Relaxed structures from a DFT study of self-trapped holes (a peroxide at charge +2) in amorphous InGaZnO4 of low density (5.24 g/cm³)

They can include metastable forms and reference structures, such as a clean host or a free molecule. Learned potentials proposed many of the starting structures, and made any amorphous part.

A periodic cell (24 Ga, 24 In, 96 O and 24 Zn atoms), relaxed in r2SCAN:
168
Lattice="13.4327 0 0 0 13.4327 0 0 0 13.4327" pbc="T T T"
O 3.111 0.266 0.141
Zn 6.541 3.38 0.161
O 1.827 2.855 0.43
O 10.894 4.443 0.359
Zn 7.221 12.351 0.432
Ga 3.466 2.004 0.683
In 5.529 6.949 0.653
O 12.836 9.832 0.809
O 0.242 5.415 0.855
O 9.833 8.198 0.89
In 1.552 9.984 0.888
In 9.588 6.143 1.109
Ga 8.415 9.279 1.217
In 4.253 12.575 1.467
In 12.955 7.349 1.553
O 7.06 8.08 1.577
O 3.34 10.652 1.563
Ga 1.169 4.083 1.698
Zn 2.792 6.684 1.77
O 6.881 2.851 2.046
Zn 11.666 4.099 2.137
O 6.522 13.088 2.122
O 4.288 1.328 2.152
O 1.439 8.032 2.159
O 2.557 4.893 2.523
O 11.361 6.114 2.538
O 13.29 3.191 2.638
O 4.544 7.396 2.58
Ga 12.498 10.321 2.581
O 8.482 10.46 2.608
Ga 6.018 1.416 2.702
O 8.358 5.724 2.808
O 5.576 10.327 2.926
O 10.29 3.023 2.985
Ga 5.971 8.552 2.967
O 0.835 10.739 3.033
In 8.351 3.737 3.125
O 12.319 8.544 3.248
Ga 3.783 10.547 3.357
O 11.287 11.329 3.457
O 3.498 12.406 3.54
In 7.024 11.654 3.601
Zn 1.198 8.909 3.898
O 0.12 0.321 4.021
Ga 11.15 7.266 3.997
Zn 1.482 12.351 4.019
Ga 0.156 2.173 4.167
O 9.493 8.015 4.208
In 9.74 10.134 4.302
Zn 2.584 4.531 4.39
O 5.974 1.298 4.504
Zn 7.961 6.846 4.512
O 3.269 9.263 4.522
Zn 11.949 12.801 4.558
Ga 10.425 2.316 4.655
O 1.799 2.768 4.692
O 6.334 8.001 4.659
O 10.375 0.511 5.01
O 8.579 2.851 5.027
In 4.329 7.442 5.044
Zn 4.44 13.371 4.994
O 8.409 11.533 5.178
O 12.122 2.696 5.33
O 4.294 5.364 5.267
O 5.747 11.978 5.273
O 1.642 5.77 5.605
O 11.713 6.776 5.684
O 0.826 8.861 5.738
Ga 7.116 1.981 5.768
O 2.042 11.745 5.821
O 10.715 9.708 6.079
O 7.541 6 6.224
Zn 2.111 2.032 6.419
Zn 5.907 4.979 6.424
In 0.267 7.027 6.385
Ga 7.144 12.141 6.418
O 12.307 12.184 6.442
O 3.762 0.805 6.55
O 7.786 0.505 6.647
In 2.532 9.837 6.598
Ga 9.635 0.347 6.668
O 6.07 3.041 6.854
Zn 10.761 7.951 6.901
O 3.517 7.985 6.987
O 0.582 1.155 7.14
In 3.042 5.395 7.158
Ga 11.091 11.064 7.19
In 0.733 12.481 7.199
In 12.334 2.283 7.424
O 3.113 3.351 7.467
O 10.179 1.913 7.592
Ga 4.558 2.241 7.56
O 9.865 12.318 7.714
O 4.995 5.805 8.003
In 7.484 7.132 7.954
O 3.893 11.034 8.134
O 6.949 11.638 8.104
Zn 3.642 13.004 8.149
O 12.597 7.674 8.203
O 9.35 8.109 8.212
O 1.039 10.187 8.274
O 1.506 5.965 8.491
O 12.47 3.986 8.621
O 6.183 8.515 8.73
O 11.386 10.143 8.792
Zn 5.701 10.407 8.891
O 4.402 1.169 9.043
In 4.34 7.587 8.962
Ga 13.042 9.329 9.03
O 1.762 12.738 8.99
Zn 8.444 12.155 9.106
Ga 9.324 2.111 9.225
In 12.939 5.912 9.298
O 8.027 5.7 9.405
O 12.282 1.469 9.5
O 7.592 2.4 9.624
Ga 9.873 9.279 9.556
Zn 6.929 4.214 9.725
In 2.504 10.763 9.749
Zn 0.446 0.389 9.941
O 9.262 0.327 9.977
Zn 2.169 5.392 10.249
Zn 11.094 13.402 10.191
Ga 11.93 3.226 10.262
O 3.371 8.969 10.264
O 8.951 10.699 10.26
O 5.302 3.932 10.521
O 10.163 2.935 10.677
O 11.386 5.345 10.66
O 3.731 6.469 10.738
O 5.977 11.013 10.73
In 4.399 2.137 10.848
In 9.475 6.223 10.753
O 13.29 9.444 10.837
O 12.584 12.514 10.765
O 10.14 8.153 10.957
O 2.647 3.693 11.149
O 0.555 6.129 11.13
O 3.268 12.095 11.212
O 1.534 1.066 11.424
In 7.749 1.091 11.403
O 5.717 0.608 11.493
Ga 5.066 12.34 11.559
O 13.052 3.362 11.747
Zn 0.452 7.919 11.875
Ga 1.318 2.783 12.048
Ga 3.473 7.963 11.953
Ga 9.07 11.166 12.033
In 4.347 4.898 12.125
In 12.68 11.01 12.179
Zn 6.094 9.947 12.333
Ga 2.053 12.962 12.31
Zn 9.515 3.717 12.533
In 12.478 5.282 12.547
O 8.442 12.838 12.504
O 8.879 5.628 12.614
O 5.166 8.379 12.604
O 10.709 10.615 12.592
O 1.967 8.688 12.732
Zn 10.835 8.658 12.722
O 8.05 2.545 12.793
O 4.62 2.827 12.971
O 12.281 7.378 13.006
O 1.003 11.688 13.026
O 7.865 10.286 13.188
O 6.079 5.189 13.291
O 5.436 11.798 13.318
O 3.512 6.421 13.392

A periodic cell (24 Ga, 24 In, 96 O and 24 Zn atoms), relaxed in r2SCAN:
168
Lattice="13.4327 0 0 0 13.4327 0 0 0 13.4327" pbc="T T T"
O 2.951 0.082 0.126
Zn 6.378 3.303 0.109
O 10.631 4.597 0.32
O 5.582 4.993 0.317
O 1.87 2.793 0.358
Ga 3.478 1.838 0.482
Zn 7.255 12.083 0.555
O 13.144 10.346 0.734
O 0.005 5.125 0.877
O 9.835 8.15 0.934
In 1.655 9.667 0.922
Ga 8.409 9.227 1.227
In 9.53 6.154 1.355
In 4.232 12.483 1.444
O 7.268 2.378 1.531
O 7.053 7.961 1.457
O 3.366 10.533 1.497
Zn 3.029 6.565 1.645
Ga 1.152 3.913 1.682
In 13.025 7.05 1.709
O 4.39 1.234 1.961
Zn 11.619 4.006 2.082
O 1.443 7.908 2.184
O 6.437 12.889 2.16
Ga 6.138 1.299 2.494
O 2.476 4.866 2.451
Ga 12.582 10.367 2.534
O 13.252 3.05 2.623
O 8.437 10.466 2.561
O 11.352 6.032 2.675
O 4.223 7.486 2.824
Ga 5.851 8.294 2.799
O 10.243 2.914 2.906
O 8.258 5.5 2.876
O 5.527 10.127 2.939
In 8.194 3.438 3.103
O 12.308 8.557 3.109
O 0.893 10.625 3.15
Ga 3.724 10.398 3.32
O 11.334 11.342 3.427
O 3.457 12.262 3.514
In 6.883 11.475 3.666
O 6.647 2.07 4.048
Ga 11.181 7.325 4.045
Zn 1.19 8.831 4.012
Zn 1.461 12.299 3.975
O 0.173 0.318 4.118
O 9.491 8.029 4.136
Ga 0.178 2.185 4.235
Zn 2.608 4.631 4.345
In 9.739 10.174 4.25
Zn 7.964 6.776 4.467
O 6.315 7.864 4.52
Ga 10.473 2.401 4.649
Zn 11.952 12.814 4.581
O 1.806 2.876 4.691
O 3.204 9.337 4.693
In 4.236 7.455 5.005
O 10.47 0.594 5.152
O 8.815 3.092 5.19
O 8.318 11.472 5.178
O 12.142 2.815 5.341
O 4.331 5.378 5.326
O 5.731 12.275 5.262
O 1.785 5.993 5.498
Zn 3.906 12.794 5.467
O 11.765 6.898 5.726
Ga 7.303 2.173 5.756
O 0.772 8.876 5.866
O 2.147 11.823 5.861
O 10.683 9.844 6.064
O 7.625 6.093 6.269
Zn 5.988 5.056 6.35
O 12.498 12.142 6.394
Ga 7.154 12.277 6.406
Zn 2.138 2.258 6.457
In 0.325 6.993 6.54
O 7.82 0.6 6.58
O 3.605 0.805 6.731
O 6.018 3.082 6.673
Ga 9.658 0.486 6.794
In 2.455 9.833 6.772
Zn 10.85 8.119 6.952
O 0.533 1.422 7.057
O 3.481 7.891 7.079
In 0.848 12.831 7.106
In 3.082 5.495 7.169
Ga 11.186 11.172 7.171
In 12.193 2.373 7.44
Ga 4.601 2.252 7.523
O 3.204 3.458 7.528
O 10.025 2.064 7.726
In 7.571 7.43 7.826
O 10.091 12.504 7.868
O 5.16 5.795 8.069
O 6.927 11.695 8.057
O 3.753 11.136 8.212
O 1.225 5.888 8.301
O 12.447 7.67 8.272
O 9.403 8.369 8.256
O 6.159 8.72 8.539
O 1.192 9.863 8.569
Zn 3.565 13.205 8.662
O 12.22 3.938 8.822
O 11.477 10.243 8.769
Zn 5.537 10.543 8.79
In 4.438 7.681 8.991
O 1.577 12.763 9.038
O 4.729 1.318 9.089
Ga 13.019 9.259 9.132
Ga 8.98 2.286 9.276
O 7.324 2.966 9.291
Zn 6.46 4.812 9.285
In 12.59 5.885 9.344
O 12.114 1.305 9.373
O 7.793 6.176 9.482
Ga 9.928 9.532 9.604
Zn 7.846 12.241 9.587
Zn 10.744 13.053 9.709
O 8.918 0.472 9.993
In 2.46 10.781 9.997
Zn 0.131 0.174 10.085
Zn 1.952 5.523 10.125
Ga 11.808 2.881 10.329
O 3.789 9.222 10.42
O 9.253 11.1 10.363
O 3.531 6.575 10.53
In 5.693 2.31 10.646
O 6.297 11.184 10.62
O 10.022 2.862 10.777
O 5.404 4.31 10.77
O 11.024 5.598 10.826
In 9.205 6.571 10.842
O 3.672 12.603 10.801
O 12.134 12.545 10.879
O 12.903 9.261 10.951
O 0.315 6.162 11.059
O 9.878 8.478 11.108
O 2.338 3.98 11.206
O 1.271 1.088 11.405
O 6.387 0.551 11.491
Ga 5.349 12.493 11.52
O 12.861 3.325 11.78
O 1.37 11.497 11.767
Zn 0.451 7.893 11.91
Ga 3.57 7.92 11.906
Ga 2.26 13.085 11.942
In 8.391 1.016 11.975
Ga 1.21 2.815 11.99
Zn 6.176 9.899 12.075
In 12.746 11.041 12.127
In 4.019 4.768 12.224
Ga 9.294 11.125 12.215
O 7.811 2.912 12.296
O 5.46 8.184 12.302
Zn 9.356 3.999 12.402
In 12.329 5.301 12.51
O 2.014 8.762 12.541
O 4.613 2.618 12.73
O 8.435 5.992 12.76
Zn 10.937 8.62 12.789
O 10.847 10.549 12.877
O 8.775 12.748 12.986
O 7.891 10.219 13.143
O 3.342 6.495 13.192
O 12.378 7.394 13.187
O 5.457 11.764 13.225
In 6.484 6.702 13.282

A periodic cell (24 Ga, 24 In, 96 O and 24 Zn atoms), relaxed in r2SCAN:
168
Lattice="13.4327 0 0 0 13.4327 0 0 0 13.4327" pbc="T T T"
O 2.831 0.067 0.212
O 1.887 2.751 0.236
O 10.892 4.376 0.247
O 5.674 4.965 0.233
Zn 6.365 3.18 0.347
Ga 3.492 1.829 0.436
In 7.112 6.283 0.518
Zn 7.207 12.103 0.508
O 9.777 8.202 0.74
O 0.2 5.148 0.802
O 13.19 10.403 0.81
In 10.11 6.211 0.994
Ga 8.399 9.257 1.219
In 1.703 9.716 1.183
In 4.189 12.476 1.492
Ga 1.196 3.837 1.61
O 7.036 8.053 1.574
In 13.18 7.005 1.712
Ga 5.261 8.709 1.702
O 3.547 10.403 1.749
Zn 3.134 6.421 1.763
O 4.354 1.204 1.92
O 8.425 5.475 1.925
O 6.947 2.642 2.122
Zn 11.625 3.871 2.078
O 6.421 12.856 2.153
O 1.558 7.832 2.325
O 2.545 4.711 2.436
O 13.271 2.938 2.513
O 8.567 10.511 2.538
Ga 12.625 10.33 2.597
Ga 6.008 1.233 2.721
O 11.499 5.982 2.666
O 4.468 7.43 2.751
O 10.169 3.085 3.012
O 12.301 8.516 3.046
O 5.642 9.962 3.076
O 0.975 10.531 3.205
In 8.193 3.904 3.264
O 11.421 11.345 3.474
In 6.984 11.439 3.616
O 3.533 12.333 3.597
Ga 3.97 10.518 3.68
Ga 11.192 7.3 3.994
O 9.498 8.032 4.061
Zn 1.375 8.714 4.099
Zn 1.549 12.189 4.114
O 0.261 0.238 4.212
Ga 0.145 2.11 4.168
In 9.814 10.183 4.247
Zn 2.481 4.681 4.333
Zn 7.911 7.043 4.442
O 5.888 1.042 4.508
Ga 10.328 2.172 4.576
O 1.721 2.883 4.627
O 7.326 5.255 4.59
Zn 12.023 12.762 4.683
O 3.362 9.227 4.81
In 4.709 7.543 4.891
O 8.531 2.587 4.968
O 10.387 0.389 5.106
O 4.191 5.531 5.204
O 8.373 11.428 5.17
O 12.048 2.57 5.27
O 5.65 11.78 5.313
Zn 4.361 13.275 5.256
O 1.488 5.835 5.528
Ga 7.061 1.805 5.707
O 11.625 6.891 5.722
O 6.635 7.888 5.666
Zn 5.979 4.873 5.928
O 0.795 8.785 5.893
O 2.171 11.632 5.937
O 10.845 9.83 6.008
Zn 2.091 2.401 6.404
Ga 7.114 12 6.409
O 12.57 12.228 6.531
O 3.567 0.952 6.609
O 6.007 2.979 6.623
In 0.151 6.96 6.57
O 7.711 0.355 6.678
Ga 9.566 0.317 6.756
Zn 10.681 8.109 6.941
In 2.426 9.684 6.862
In 3.004 5.666 7.043
In 1.036 12.901 7.024
O 0.635 1.467 7.223
Ga 11.287 11.129 7.184
O 3.453 7.716 7.275
In 12.162 2.235 7.387
O 3.195 3.647 7.421
Ga 4.511 2.349 7.471
O 9.98 1.945 7.615
O 5.797 5.783 7.646
In 7.201 7.442 7.744
O 10.096 12.394 7.859
O 9.124 8.504 8.034
O 7.029 11.444 8.082
O 12.315 7.604 8.31
O 1.18 5.919 8.356
O 3.765 10.301 8.427
O 12.164 3.852 8.719
O 1.138 9.707 8.765
O 11.416 10.167 8.782
Zn 5.653 10.458 8.902
O 8.168 5.974 9.008
O 1.591 12.723 9.048
Zn 6.655 4.747 9.056
O 6.14 8.576 9.096
O 4.487 1.649 9.178
Ga 9.01 2.178 9.194
In 4.153 8.104 9.219
Ga 12.91 9.16 9.247
Zn 3.04 0.507 9.34
O 7.371 2.88 9.334
In 12.637 5.78 9.325
O 12.062 1.233 9.351
Ga 9.751 9.491 9.468
Zn 7.834 12.206 9.591
Zn 10.745 12.92 9.694
O 8.936 0.389 9.929
Zn 0.08 0.131 10.074
Zn 2.014 5.627 10.138
In 2.444 10.78 10.062
Ga 11.78 2.853 10.267
O 9.202 11.034 10.365
O 5.521 4.466 10.622
In 9.289 6.412 10.596
In 5.712 2.449 10.682
O 3.508 6.772 10.686
O 6.247 11.222 10.689
O 9.992 2.745 10.774
O 11.121 5.414 10.787
O 3.633 12.662 10.848
O 9.906 8.338 10.887
O 12.139 12.517 10.921
O 3.837 9.407 11.011
O 2.5 4.032 11.117
O 0.349 6.178 11.074
O 12.771 9.196 11.084
O 1.518 1.102 11.155
O 6.414 0.623 11.346
Ga 5.349 12.607 11.497
O 12.998 3.241 11.617
Ga 1.363 2.831 11.828
O 1.323 11.486 11.798
In 8.447 1.022 11.878
Zn 0.337 7.849 12.03
Ga 2.206 13.047 12.033
In 4.183 4.907 12.137
Zn 5.686 9.982 12.142
In 12.702 11.02 12.217
Ga 9.193 11.077 12.22
Ga 3.442 7.963 12.286
Zn 9.4 3.941 12.433
In 12.477 5.162 12.459
O 8.714 5.867 12.556
Zn 10.893 8.6 12.567
O 4.682 2.617 12.724
O 7.913 2.779 12.682
O 1.812 8.679 12.849
O 10.778 10.519 12.851
O 8.721 12.745 12.92
O 7.768 10.258 13.179
O 5.349 11.895 13.217
O 3.248 6.37 13.286
O 12.181 7.229 13.272
O 4.989 8.612 13.289

A periodic cell (24 Ga, 24 In, 96 O and 24 Zn atoms, charge +2), relaxed in r2SCAN:
168
Lattice="13.4327 0 0 0 13.4327 0 0 0 13.4327" pbc="T T T"
O 10.679 4.456 0.242
O 4.077 5.641 0.204
O 1.884 2.721 0.276
Zn 6.259 3.248 0.338
In 6.789 6.687 0.344
O 2.865 13.388 0.258
Ga 3.468 1.731 0.462
Zn 7.364 12.305 0.564
O 5.418 5.147 0.655
O 9.587 8.194 0.721
O 13.345 10.166 0.714
O 0.106 5.129 0.809
In 9.797 6.19 1.063
In 1.878 9.545 1.067
Ga 8.322 9.372 1.259
O 3.818 10.194 1.256
O 6.716 8.468 1.508
Ga 1.139 3.83 1.609
In 4.251 12.377 1.59
In 13.124 7.015 1.703
O 4.388 1.192 1.931
O 8.001 5.69 1.909
Zn 3.166 6.42 1.998
O 6.907 2.801 2.084
Zn 11.575 3.966 2.099
Ga 5.059 9.072 2.145
O 1.586 7.771 2.327
O 6.626 13.036 2.253
O 2.463 4.721 2.468
Ga 12.728 10.285 2.517
O 13.211 2.992 2.555
O 11.342 6.044 2.601
O 8.544 10.635 2.557
Ga 6.038 1.349 2.707
O 4.435 7.538 2.929
O 10.074 3.272 3.046
O 12.304 8.51 3.024
O 1.096 10.523 3.074
In 8.078 4.066 3.299
O 5.431 10.361 3.398
O 11.498 11.301 3.395
O 3.53 12.457 3.603
In 7.026 11.616 3.68
Ga 11.103 7.361 3.94
O 9.412 8.118 3.994
Zn 1.54 12.237 3.964
O 0.241 0.242 4.116
Zn 1.507 8.807 4.066
Ga 0.111 2.111 4.183
In 9.82 10.263 4.233
Zn 2.391 4.597 4.353
O 5.858 1.274 4.514
Zn 7.869 7.112 4.505
Ga 10.279 2.252 4.559
Zn 12.02 12.772 4.613
O 1.73 2.796 4.679
Ga 4.115 10.997 4.687
O 7.278 5.335 4.751
O 10.355 0.414 5.003
O 8.483 2.664 4.968
O 3.452 9.309 5.013
In 4.637 7.556 5.12
Zn 4.315 0.266 5.165
O 12.014 2.579 5.27
O 4.103 5.52 5.292
O 8.278 11.414 5.285
O 1.299 5.707 5.505
O 5.515 12.022 5.476
O 11.5 6.925 5.67
Ga 7.049 1.917 5.784
O 6.608 7.917 5.779
O 0.85 8.716 5.831
O 2.309 11.601 5.779
O 10.831 9.853 5.976
Zn 5.88 4.954 6.062
O 12.684 12.131 6.411
Zn 2.028 2.407 6.509
In 0.018 6.962 6.477
Ga 7.055 12.057 6.553
Ga 9.574 0.309 6.676
O 7.704 0.404 6.67
O 3.542 1.012 6.739
O 5.963 3.072 6.719
Zn 10.642 8.158 6.937
In 2.402 9.604 6.946
In 2.761 5.615 7.016
In 1.13 12.825 6.965
Ga 11.361 11.133 7.143
O 0.574 1.373 7.162
O 3.442 7.631 7.271
In 12.157 2.227 7.404
O 10.01 1.938 7.546
Ga 4.481 2.433 7.598
O 3.103 3.66 7.562
In 7.308 7.507 7.776
O 10.172 12.41 7.768
O 5.691 5.903 7.886
O 9.142 8.58 8.08
O 3.723 10.654 8.246
O 6.898 11.497 8.214
O 1.056 5.921 8.34
O 12.258 7.606 8.261
O 1.048 9.812 8.618
O 12.116 3.823 8.797
O 11.423 10.184 8.771
Zn 5.491 10.371 8.946
O 8.21 5.996 8.986
O 1.665 12.736 9.003
Ga 9.088 2.14 9.142
Zn 6.747 4.721 9.092
In 4.443 7.473 9.103
O 6.176 8.554 9.146
Zn 3.285 0.295 9.205
O 7.456 2.861 9.235
Ga 12.906 9.142 9.201
O 4.57 1.644 9.253
In 12.485 5.796 9.331
O 12.065 1.207 9.378
Ga 9.761 9.588 9.502
Zn 7.697 12.3 9.726
Zn 10.768 12.826 9.658
O 9.031 0.39 9.886
In 2.452 10.718 9.937
Zn 0.123 0.094 10.016
Zn 1.83 5.461 10.075
Ga 11.764 2.782 10.329
O 9.216 11.147 10.384
O 3.625 9.04 10.511
In 5.983 2.276 10.687
O 5.702 4.313 10.71
O 3.528 6.374 10.732
In 9.189 6.538 10.652
O 9.954 2.715 10.83
O 10.984 5.492 10.821
O 6.184 11.014 10.768
O 12.227 12.367 10.805
O 3.706 12.617 10.883
O 2.266 3.825 11.025
O 9.861 8.447 10.95
O 12.965 9.111 11.032
O 6.617 0.333 11.138
O 0.264 6.09 11.065
O 1.343 0.934 11.356
Ga 5.393 12.442 11.606
O 12.859 3.202 11.754
In 4.029 4.523 11.827
O 1.478 11.291 11.806
In 8.616 1.041 11.851
Ga 1.189 2.669 11.929
Ga 3.696 7.89 11.94
Zn 0.479 7.77 12.025
Zn 6.346 9.587 11.998
In 12.819 10.927 12.149
Ga 2.255 12.927 12.057
Ga 9.351 11.165 12.241
Zn 9.201 4.008 12.384
O 7.698 2.764 12.505
In 12.329 5.194 12.483
O 8.433 5.923 12.54
O 5.497 7.964 12.499
O 4.667 2.577 12.731
Zn 10.881 8.585 12.663
O 10.899 10.51 12.87
O 2.167 8.076 12.957
O 8.928 12.833 12.992
O 7.881 10.341 13.123
O 12.249 7.298 13.231
O 5.537 12.151 13.391

A periodic cell (24 Ga, 24 In, 96 O and 24 Zn atoms, charge +2), relaxed in HSE06:
168
Lattice="13.4327 0 0 0 13.4327 0 0 0 13.4327" pbc="T T T"
O 10.7 4.488 0.245
O 4.107 5.622 0.223
O 2.877 13.386 0.222
O 1.87 2.713 0.296
In 6.812 6.682 0.304
Zn 6.263 3.245 0.351
Ga 3.458 1.728 0.47
Zn 7.352 12.316 0.541
O 5.436 5.172 0.628
O 9.594 8.178 0.725
O 13.372 10.192 0.702
O 0.115 5.132 0.806
In 9.799 6.187 1.089
In 1.883 9.531 1.074
Ga 8.329 9.36 1.247
O 3.813 10.184 1.301
O 6.726 8.446 1.469
Ga 1.13 3.83 1.618
In 4.221 12.37 1.564
In 13.129 7.003 1.699
O 4.371 1.148 1.931
O 8.004 5.658 1.876
Zn 3.183 6.407 2.028
O 6.857 2.799 2.12
Zn 11.563 3.953 2.102
Ga 5.083 9.048 2.133
O 6.653 13.047 2.247
O 1.582 7.764 2.313
O 2.444 4.72 2.487
Ga 12.73 10.281 2.494
O 13.205 2.996 2.565
O 11.353 6.045 2.602
O 8.568 10.601 2.554
Ga 6.008 1.333 2.724
O 10.052 3.271 3.041
O 4.437 7.55 2.957
O 12.318 8.5 3.012
O 1.087 10.513 3.068
In 8.059 4.059 3.29
O 5.528 10.325 3.372
O 11.488 11.27 3.382
In 7.081 11.63 3.644
O 3.542 12.396 3.598
Ga 11.127 7.352 3.946
O 9.433 8.093 4.007
Zn 1.537 12.216 4
O 0.212 0.231 4.082
Zn 1.481 8.811 4.052
Ga 0.094 2.092 4.186
In 9.828 10.23 4.225
Zn 2.361 4.567 4.369
O 5.828 1.252 4.527
Zn 7.875 7.108 4.533
Ga 10.26 2.256 4.553
Ga 4.219 10.95 4.601
Zn 11.989 12.771 4.581
O 1.709 2.768 4.696
O 7.293 5.325 4.743
O 10.334 0.424 5
O 8.467 2.66 4.96
O 3.492 9.339 5.033
Zn 4.313 0.211 5.216
In 4.636 7.562 5.152
O 11.991 2.578 5.269
O 4.109 5.54 5.308
O 8.289 11.403 5.26
O 1.292 5.687 5.531
O 5.536 11.998 5.457
O 11.535 6.931 5.673
Ga 7.035 1.91 5.771
O 6.608 7.889 5.806
O 0.895 8.692 5.832
O 2.218 11.637 5.818
O 10.794 9.846 5.985
Zn 5.889 4.959 6.065
O 12.599 12.137 6.403
Zn 2.02 2.369 6.525
In 0.039 6.965 6.486
Ga 7.076 12.046 6.529
O 7.702 0.397 6.643
Ga 9.569 0.324 6.676
O 5.963 3.068 6.709
O 3.555 0.994 6.786
Zn 10.654 8.15 6.949
In 2.409 9.66 6.923
In 2.764 5.617 7.014
In 1.019 12.801 7
O 0.528 1.364 7.138
Ga 11.298 11.133 7.148
O 3.437 7.637 7.266
In 12.14 2.255 7.402
O 3.103 3.659 7.533
O 10.001 1.936 7.566
Ga 4.485 2.448 7.595
In 7.304 7.506 7.805
O 10.133 12.42 7.781
O 5.697 5.909 7.906
O 9.147 8.557 8.101
O 6.89 11.509 8.191
O 12.288 7.599 8.264
O 3.706 10.7 8.251
O 1.078 5.918 8.351
O 1.044 9.831 8.588
O 12.117 3.84 8.788
O 11.415 10.169 8.759
Zn 5.481 10.392 8.934
O 8.202 6.012 9.022
O 1.635 12.75 9
Zn 3.329 0.23 9.079
Zn 6.745 4.734 9.132
In 4.43 7.483 9.088
O 6.147 8.569 9.12
O 4.569 1.642 9.235
Ga 9.077 2.141 9.161
Ga 12.915 9.153 9.185
O 7.449 2.863 9.257
In 12.516 5.797 9.332
O 12.056 1.231 9.379
Ga 9.775 9.566 9.519
Zn 7.726 12.255 9.711
Zn 10.77 12.879 9.657
O 9.004 0.391 9.913
In 2.427 10.72 9.921
Zn 0.113 0.119 10.04
Zn 1.848 5.476 10.097
Ga 11.755 2.809 10.325
O 9.216 11.114 10.4
O 3.601 9.042 10.477
In 5.949 2.271 10.662
O 5.691 4.292 10.739
O 3.554 6.383 10.732
In 9.226 6.523 10.656
O 9.952 2.722 10.82
O 11.017 5.495 10.813
O 6.191 11.048 10.761
O 12.212 12.381 10.811
O 3.713 12.641 10.853
O 9.893 8.422 10.953
O 12.996 9.141 11.011
O 2.268 3.844 11.066
O 0.272 6.107 11.065
O 6.587 0.381 11.205
O 1.312 0.953 11.383
Ga 5.382 12.461 11.604
O 12.859 3.23 11.742
In 4.029 4.526 11.85
O 1.473 11.325 11.763
In 8.586 1.052 11.863
Ga 1.18 2.684 11.947
Ga 3.708 7.913 11.916
Zn 0.489 7.793 12.018
Zn 6.362 9.616 11.997
Ga 2.264 12.951 12.014
In 12.828 10.941 12.133
Ga 9.371 11.179 12.251
Zn 9.214 4.01 12.419
In 12.344 5.213 12.483
O 8.446 5.932 12.526
O 5.502 7.986 12.48
O 7.741 2.765 12.569
Zn 10.889 8.588 12.678
O 4.654 2.594 12.765
O 2.188 8.115 12.937
O 10.918 10.516 12.863
O 8.924 12.842 12.982
O 7.902 10.344 13.125
O 12.282 7.312 13.232
O 5.521 12.117 13.386
